Relaxed surfaces of IrIn8Ga23O48 (P1)

Miller indices refer to the conventional cell with roughly a = 10.1 Å, b = 9.7 Å, c = 10.9 Å, alpha = 99.4°, beta = 74.1°, gamma = 68.4°. A slab's termination, or an adsorbate's site, needn't be the most stable one. Unless it was free, the lattice is the bulk crystal's, which may come from another functional.

A (11-1) slab (46 Ga, 16 In, 2 Ir and 96 O atoms), relaxed in r2SCAN with the first 64 atoms held:
160
Lattice="11.1412 0 0 -0.9015 13.3441 0 0 0 24.8601" pbc="T T F"
Ga 6.158 2.102 10.407
Ga 0.365 5.441 10.411
Ga 5.719 8.767 10.391
Ga -0.089 12.112 10.401
Ga 3.425 0.407 10.482
Ga 8.774 3.737 10.506
Ga 2.98 7.062 10.491
Ga 8.321 10.411 10.492
Ga 9 0.451 11.256
O 7.099 0.823 11.325
In 0.516 2.193 11.255
O 9.554 2.297 11.321
Ga 3.197 3.781 11.254
O 1.296 4.153 11.326
In 5.859 5.517 11.26
O 3.756 5.628 11.317
Ga 8.535 7.116 11.255
O 6.635 7.478 11.315
In 0.043 8.851 11.258
O 9.082 8.965 11.319
Ir 2.779 10.392 11.302
In 5.43 12.206 11.259
O 3.337 12.35 11.326
O 11.035 0.063 11.389
O 5.236 3.393 11.392
O 10.575 6.73 11.392
O 4.848 10.067 11.416
O 0.777 10.817 11.371
O 2.68 1.785 11.503
O 8.022 5.121 11.507
O 2.193 8.395 11.544
O 7.584 11.793 11.51
O 9.063 0.256 13.318
O 3.272 3.587 13.316
O 8.609 6.924 13.319
O 0.715 1.984 13.431
O 6.056 5.313 13.436
O 0.253 8.645 13.447
O 2.822 10.252 13.357
O 5.613 11.983 13.445
O 4.657 1.222 13.504
O 7.534 3.079 13.485
O 10.005 4.569 13.481
O 1.742 6.399 13.522
O 4.207 7.892 13.512
O 7.104 9.749 13.516
O 9.548 11.24 13.519
O 1.289 13.091 13.513
Ga 2.756 1.591 13.565
In 5.434 3.183 13.57
Ga 8.101 4.921 13.568
In -0.364 6.526 13.57
Ga 2.3 8.231 13.599
In 5.006 9.846 13.594
Ga 7.649 11.6 13.576
In -0.816 13.201 13.569
Ga 8.305 1.641 14.32
Ga 2.528 4.962 14.337
Ga 7.873 8.304 14.335
Ga 2.061 11.656 14.34
Ga -0.202 3.289 14.409
Ga 5.139 6.602 14.426
Ga -0.662 9.944 14.424
Ga 4.685 13.276 14.422
O 2.672 1.492 7.237
O 8.018 4.826 7.241
O 2.218 8.165 7.238
O 7.569 11.501 7.228
O 6.932 1.068 7.291
O 9.377 2.578 7.291
O 5.509 3.261 7.276
O 1.131 4.398 7.294
O 3.576 5.917 7.291
O -0.291 6.591 7.277
O 6.471 7.735 7.299
O 8.921 9.247 7.281
O 5.057 9.933 7.272
O 0.675 11.071 7.271
O 3.132 12.596 7.263
O -0.738 13.266 7.275
In 4.795 1.246 7.436
In 4.337 7.918 7.444
In 9.687 11.248 7.437
In 10.139 4.574 7.453
Ga 6.999 9.63 7.548
Ga 1.206 12.961 7.547
Ga 7.452 2.956 7.56
Ga 1.651 6.292 7.554
Ga 1.911 2.933 8.145
Ga 7.253 6.267 8.148
Ga 1.45 9.611 8.14
Ga 6.812 12.945 8.141
Ga 10.34 1.244 8.174
Ga 4.539 4.581 8.173
Ga 9.882 7.916 8.171
Ga 4.097 11.272 8.161
O 0.532 2.145 9.105
O 5.867 5.488 9.105
O 0.074 8.82 9.101
O 5.431 12.16 9.098
O 9.061 0.343 9.222
O 3.26 3.68 9.222
O 8.606 7.011 9.221
O 2.792 10.398 9.185
O 6.972 9.711 9.447
O 1.176 13.035 9.449
O 7.421 3.041 9.461
O 1.622 6.372 9.454
O 4.792 1.227 9.551
O 10.139 4.55 9.568
O 4.324 7.912 9.562
O 9.682 11.227 9.553
O 6.942 0.838 15.259
O 1.154 4.169 15.266
O 6.505 7.495 15.27
O 0.701 10.836 15.272
O 9.67 2.347 15.405
O 3.871 5.683 15.376
O 9.215 9.016 15.379
O 3.421 12.343 15.372
O 2.698 1.708 15.581
O 8.046 5.029 15.602
O 2.237 8.382 15.61
O 7.565 11.697 15.592
O 5.406 3.249 15.707
O -0.373 6.595 15.714
O 4.966 9.898 15.736
O -0.837 13.256 15.721
Ga 1.416 0.81 16.626
Ga 6.735 4.154 16.636
Ga 4.031 2.46 16.671
Ga 9.383 5.817 16.668
Ga 0.955 7.488 16.658
Ga 3.579 9.127 16.695
Ga 6.291 10.813 16.66
Ga 8.917 12.451 16.655
Ga 3.858 5.784 17.275
Ga 9.183 9.11 17.275
Ga 3.367 12.429 17.271
In 6.895 0.788 17.378
Ir 9.626 2.458 17.395
In 1.198 4.184 17.384
In 6.498 7.502 17.386
In 0.689 10.82 17.385
O 4.775 0.98 17.527
O 0.531 2.165 17.539
O 5.794 5.485 17.541
O 1.941 6.177 17.544
O 4.369 7.672 17.549
O 9.701 10.998 17.527
O 1.453 12.813 17.526
O 8.995 0.494 17.571
O 7.608 2.799 17.563
O 3.307 3.913 17.59
O 10.218 4.417 17.564
O 8.614 7.244 17.588
O -0.017 8.803 17.559
O 7.261 9.493 17.553
O 2.805 10.562 17.599
O 5.3 12.117 17.553
